Relaxed crystal structures

Ga3AsP2 (I-4m2), relaxed in r2SCAN:
{"group": "I-4m2", "cell": {"a": 3.904, "c": 16.571}, "sites": [["As", "2a", 0, 0, 0], ["Ga", "4f", 0, 0.5, 0.0872], ["Ga", "2d", 0, 0.5, 0.75], ["P", "4e", 0, 0, 0.3314]]}

Ga3AsP2 (P3m1), relaxed in r2SCAN:
{"group": "P3m1", "cell": {"a": 3.906, "c": 9.562}, "sites": [["Ga", "1a", 0, 0, 0], ["As", "1a", 0, 0, 0.256], ["Ga", "1b", "1/3", "2/3", 0.3462], ["P", "1b", "1/3", "2/3", 0.5928], ["Ga", "1c", "2/3", "1/3", 0.6729], ["P", "1c", "2/3", "1/3", 0.9202]]}

Ga3AsP2 (Imm2), relaxed in r2SCAN:
{"group": "Imm2", "cell": {"a": 11.719, "b": 3.906, "c": 5.516}, "sites": [["As", "2a", 0, 0, 0], ["P", "4c", 0.3326, 0, 0.0011], ["Ga", "2b", 0, 0.5, 0.2621], ["Ga", "4c", 0.171, 0, 0.7453]]}

BP (P63mc), relaxed in PBE0:
{"group": "P6_3mc", "cell": {"a": 3.183, "c": 5.275}, "sites": [["B", "2b", "1/3", "2/3", 0], ["P", "2b", "1/3", "2/3", 0.3745]]}

BP (R3m), relaxed in PBE0:
{"group": "R3m", "cell": {"a": 3.187, "c": 23.658}, "sites": [["B", "3a", 0, 0, 0], ["P", "3a", 0, 0, 0.0826], ["B", "3a", 0, 0, 0.2219], ["P", "3a", 0, 0, 0.3054], ["B", "3a", 0, 0, 0.7771], ["P", "3a", 0, 0, 0.8606]]}

BP (R3m), relaxed in r2SCAN:
{"group": "R3m", "cell": {"a": 3.196, "c": 23.74}, "sites": [["B", "3a", 0, 0, 0], ["P", "3a", 0, 0, 0.0826], ["B", "3a", 0, 0, 0.2219], ["P", "3a", 0, 0, 0.3054], ["B", "3a", 0, 0, 0.777], ["P", "3a", 0, 0, 0.8606]]}

B3AsP2 (R3m), relaxed in PBE0:
{"group": "R3m", "cell": {"a": 3.245, "c": 24.118}, "sites": [["B", "3a", 0, 0, 0], ["As", "3a", 0, 0, 0.0858], ["B", "3a", 0, 0, 0.2246], ["P", "3a", 0, 0, 0.3068], ["B", "3a", 0, 0, 0.7828], ["P", "3a", 0, 0, 0.8642]]}

B3AsP2 (R3m), relaxed in r2SCAN:
{"group": "R3m", "cell": {"a": 3.254, "c": 24.2}, "sites": [["B", "3a", 0, 0, 0], ["As", "3a", 0, 0, 0.0857], ["B", "3a", 0, 0, 0.2246], ["P", "3a", 0, 0, 0.3068], ["B", "3a", 0, 0, 0.7827], ["P", "3a", 0, 0, 0.8641]]}
